Relaxed structures: P63/mmc BN(0001) on F-43m ScNiSb(110)

10 cells of BN(0001) on 2 of ScNiSb(110), with [1-100] along [1-10]; the film is strained by −1.0% and −3.0% in the plane and −1.3% along its normal. The learned potential PET-MAD placed the film on the substrate, for up to three pairs of terminations. DFT then relaxed up to 6 Å on each side of the interface, with the rest of the substrate held and the rest of the film rigid, and the same atoms of each slab alone.

The interface (60 B, 60 N, 22 Ni, 22 Sb and 22 Sc atoms), relaxed in r2SCAN+rVV10:
186
Lattice="4.2891 0 0 0 12.1315 0 0 0 56" pbc="T T F"
Sb 0 3.015 7.157
Sb 0 9.081 7.157
Sc 0.001 6.031 7.36
Sc 0.001 12.096 7.36
Ni 2.144 4.454 7.46
Ni 2.144 10.52 7.46
Sb 2.144 0.01 9.439
Sc 2.147 3.027 9.41
Sb 2.144 6.076 9.439
Sc 2.147 9.093 9.41
Ni 0 1.508 9.454
Ni 0 7.574 9.454
Sc 0.002 0.001 11.574
Sb 4.288 3.034 11.573
Ni 2.144 4.547 11.575
Sc 0.002 6.067 11.574
Sb 4.288 9.1 11.573
Ni 2.144 10.612 11.575
Sb 2.145 0 13.701
Ni 0 1.516 13.701
Sc 2.145 3.033 13.701
Sb 2.145 6.066 13.701
Ni 0 7.582 13.701
Sc 2.145 9.099 13.701
Sc 0 0 15.845
Sb 0 3.033 15.845
Ni 2.145 4.549 15.845
Sc 0 6.066 15.845
Sb 0 9.099 15.845
Ni 2.145 10.615 15.845
Sb 2.145 0 17.99
Ni 0 1.516 17.99
Sc 2.145 3.033 17.99
Sb 2.145 6.066 17.99
Ni 0 7.582 17.99
Sc 2.145 9.099 17.99
Sc 0 0 20.134
Sb 0 3.033 20.134
Ni 2.145 4.549 20.134
Sc 0 6.066 20.134
Sb 0 9.099 20.134
Ni 2.145 10.615 20.134
Sb 2.145 0 22.279
Ni 0 1.516 22.279
Sc 2.145 3.033 22.279
Sb 2.145 6.066 22.279
Ni 0 7.582 22.279
Sc 2.145 9.099 22.279
Sb 0 3.028 24.423
Ni 2.144 4.557 24.431
Sc 4.289 6.05 24.438
Sb 4.288 9.084 24.421
Ni 2.144 10.612 24.408
Sc 4.289 12.116 24.413
Sb 2.144 0.025 26.539
Ni 0 1.477 26.532
Sc 2.146 3.043 26.592
Sb 2.144 6.072 26.614
Ni 4.288 7.519 26.557
Sc 2.142 9.089 26.56
Ni 2.14 10.572 28.511
Ni 2.153 4.487 28.619
Sc 4.288 12.08 28.613
Sb 4.282 9.082 28.73
Sb 0.006 2.946 28.767
Sc 4.285 6.028 28.754
N 0.117 6.11 31.317
B 1.559 6.111 31.477
N 2.265 4.872 31.605
B 3.695 4.874 31.642
N 2.262 7.34 31.647
B 3.693 7.35 31.643
B 1.547 3.69 32.002
B 1.545 8.525 32.021
N 0.119 3.722 32.077
N 0.118 8.498 32.1
N 2.261 9.718 32.347
B 3.69 9.714 32.348
N 2.263 2.509 32.362
B 3.692 2.508 32.353
B 1.546 10.942 32.543
B 3.69 0.049 32.637
N 0.116 1.291 32.603
B 1.546 1.286 32.567
N 0.115 10.939 32.561
N 2.259 0.048 32.665
N 3.579 6.623 35.038
N 1.435 5.391 35.116
B 2.152 6.623 35.088
B 0.008 5.398 35.157
B 0.008 7.843 35.217
N 1.435 7.847 35.203
B 2.151 4.191 35.394
N 3.579 4.192 35.395
B 2.152 9.047 35.473
N 3.58 9.045 35.477
B 0.007 2.995 35.677
N 1.433 3 35.694
B 0.008 10.248 35.728
N 1.435 10.246 35.744
B 2.151 1.785 35.885
N 3.578 1.788 35.908
B 2.153 11.465 35.905
N 3.58 11.462 35.923
B 0.008 0.56 35.963
N 1.434 0.56 35.983
N 0.06 0.56 38.998
B 1.483 0.56 38.999
N 2.205 1.773 38.998
B 3.627 1.773 38.999
N 0.06 2.986 38.998
B 1.483 2.986 38.999
N 2.205 4.199 38.998
B 3.627 4.199 38.999
N 0.06 5.412 38.998
B 1.483 5.412 38.999
N 2.205 6.625 38.998
B 3.627 6.626 38.999
N 0.06 7.838 38.998
B 1.483 7.839 38.999
N 2.205 9.052 38.998
B 3.627 9.052 38.999
N 0.06 10.265 38.998
B 1.483 10.265 38.999
N 2.205 11.478 38.998
B 3.627 11.478 38.999
B 0.056 0.557 42.191
N 1.479 0.557 42.192
B 2.201 1.77 42.191
N 3.623 1.77 42.192
B 0.056 2.983 42.191
N 1.479 2.983 42.192
B 2.201 4.197 42.191
N 3.623 4.197 42.192
B 0.056 5.41 42.191
N 1.479 5.41 42.192
B 2.201 6.623 42.191
N 3.623 6.623 42.192
B 0.056 7.836 42.191
N 1.479 7.836 42.192
B 2.201 9.049 42.191
N 3.623 9.049 42.192
B 0.056 10.262 42.191
N 1.479 10.262 42.192
B 2.201 11.476 42.191
N 3.623 11.475 42.192
N 0.061 0.539 45.483
B 1.485 0.539 45.482
N 2.206 1.753 45.483
B 3.629 1.752 45.482
N 0.061 2.966 45.483
B 1.485 2.966 45.482
N 2.206 4.179 45.483
B 3.629 4.179 45.482
N 0.061 5.392 45.483
B 1.485 5.392 45.482
N 2.206 6.605 45.483
B 3.629 6.605 45.482
N 0.061 7.818 45.483
B 1.485 7.818 45.482
N 2.206 9.032 45.483
B 3.629 9.031 45.482
N 0.061 10.245 45.483
B 1.485 10.244 45.482
N 2.206 11.458 45.483
B 3.629 11.458 45.482
B 0.054 0.552 48.782
N 1.477 0.552 48.779
B 2.199 1.765 48.782
N 3.621 1.765 48.779
B 0.054 2.978 48.782
N 1.477 2.978 48.779
B 2.199 4.192 48.782
N 3.621 4.192 48.779
B 0.054 5.405 48.782
N 1.477 5.405 48.779
B 2.199 6.618 48.782
N 3.621 6.618 48.779
B 0.054 7.831 48.782
N 1.477 7.831 48.779
B 2.199 9.044 48.782
N 3.621 9.044 48.779
B 0.054 10.257 48.782
N 1.477 10.257 48.779
B 2.199 11.47 48.782
N 3.621 11.47 48.779

The strained slab of P63/mmc BN(0001) alone (60 B and 60 N atoms), relaxed in r2SCAN+rVV10:
120
Lattice="4.2891 0 0 0 12.1315 0 0 0 30.24" pbc="T T F"
N 2.089 6.627 6.535
B 3.518 6.63 6.572
B 1.374 7.862 6.595
N 4.235 7.866 6.56
B 1.374 5.407 6.73
N 4.234 5.402 6.703
N 2.09 9.085 6.769
B 3.519 9.079 6.793
N 2.091 4.204 7.006
B 3.519 4.207 7.015
B 1.374 10.276 7.096
N 4.235 10.277 7.093
B 1.375 3.011 7.323
N 4.236 3.015 7.339
N 2.092 11.469 7.413
B 3.52 11.475 7.392
B 3.519 1.796 7.535
B 1.375 0.564 7.562
N 4.236 0.562 7.597
N 2.091 1.8 7.568
N 3.575 6.673 10.028
B 2.148 6.676 10.068
B 0.003 7.9 10.1
N 1.429 7.904 10.065
B 0.004 5.459 10.22
N 1.43 5.456 10.201
B 2.148 9.11 10.299
N 3.574 9.113 10.288
B 2.148 4.258 10.473
N 3.574 4.261 10.482
B 0.003 10.309 10.56
N 1.429 10.305 10.574
B 0.003 3.054 10.709
N 1.43 3.058 10.73
B 2.148 1.836 10.85
B 2.147 11.517 10.77
N 3.574 11.514 10.792
B 0.003 0.608 10.871
N 1.43 0.608 10.888
N 3.575 1.836 10.867
N 0.021 0.613 13.952
B 1.444 0.613 13.953
N 2.166 1.826 13.952
B 3.588 1.827 13.953
N 0.021 3.039 13.952
B 1.444 3.04 13.953
N 2.166 4.253 13.952
B 3.588 4.253 13.953
N 0.021 5.466 13.952
B 1.444 5.466 13.953
N 2.166 6.679 13.952
B 3.588 6.679 13.953
N 0.021 7.892 13.952
B 1.444 7.892 13.953
N 2.166 9.105 13.952
B 3.588 9.105 13.953
N 0.021 10.318 13.952
B 1.444 10.319 13.953
N 2.166 11.531 13.952
B 3.588 11.532 13.953
B 0.017 0.611 17.146
N 1.44 0.611 17.147
B 2.162 1.824 17.146
N 3.585 1.824 17.147
B 0.017 3.037 17.146
N 1.44 3.037 17.147
N 3.585 4.25 17.147
B 2.162 4.25 17.146
B 0.017 5.463 17.146
N 1.44 5.463 17.147
B 2.162 6.676 17.146
N 3.585 6.676 17.147
B 0.017 7.89 17.146
N 1.44 7.889 17.147
B 2.162 9.103 17.146
N 3.585 9.103 17.147
B 0.017 10.316 17.146
N 1.44 10.316 17.147
B 2.162 11.529 17.146
N 3.585 11.529 17.147
N 0.022 0.593 20.438
B 1.446 0.593 20.436
N 2.167 1.806 20.438
B 3.59 1.806 20.436
N 0.022 3.019 20.438
B 1.446 3.019 20.436
N 2.167 4.232 20.438
B 3.59 4.232 20.436
N 0.022 5.446 20.438
B 1.446 5.445 20.436
N 2.167 6.659 20.438
B 3.59 6.658 20.436
N 0.022 7.872 20.438
B 1.446 7.872 20.436
N 2.167 9.085 20.438
B 3.59 9.085 20.436
N 0.022 10.298 20.438
B 1.446 10.298 20.436
N 2.167 11.511 20.438
B 3.59 11.511 20.436
B 0.015 0.606 23.736
N 1.438 0.606 23.734
B 2.16 1.819 23.736
N 3.582 1.819 23.734
B 0.015 3.032 23.736
N 1.438 3.032 23.734
B 2.16 4.245 23.736
N 3.582 4.245 23.734
B 0.015 5.458 23.736
N 1.438 5.458 23.734
B 2.16 6.671 23.736
N 3.582 6.671 23.734
B 0.015 7.885 23.736
N 1.438 7.884 23.734
B 2.16 9.098 23.736
N 3.582 9.098 23.734
B 0.015 10.311 23.736
N 1.438 10.311 23.734
B 2.16 11.524 23.736
N 3.582 11.524 23.734
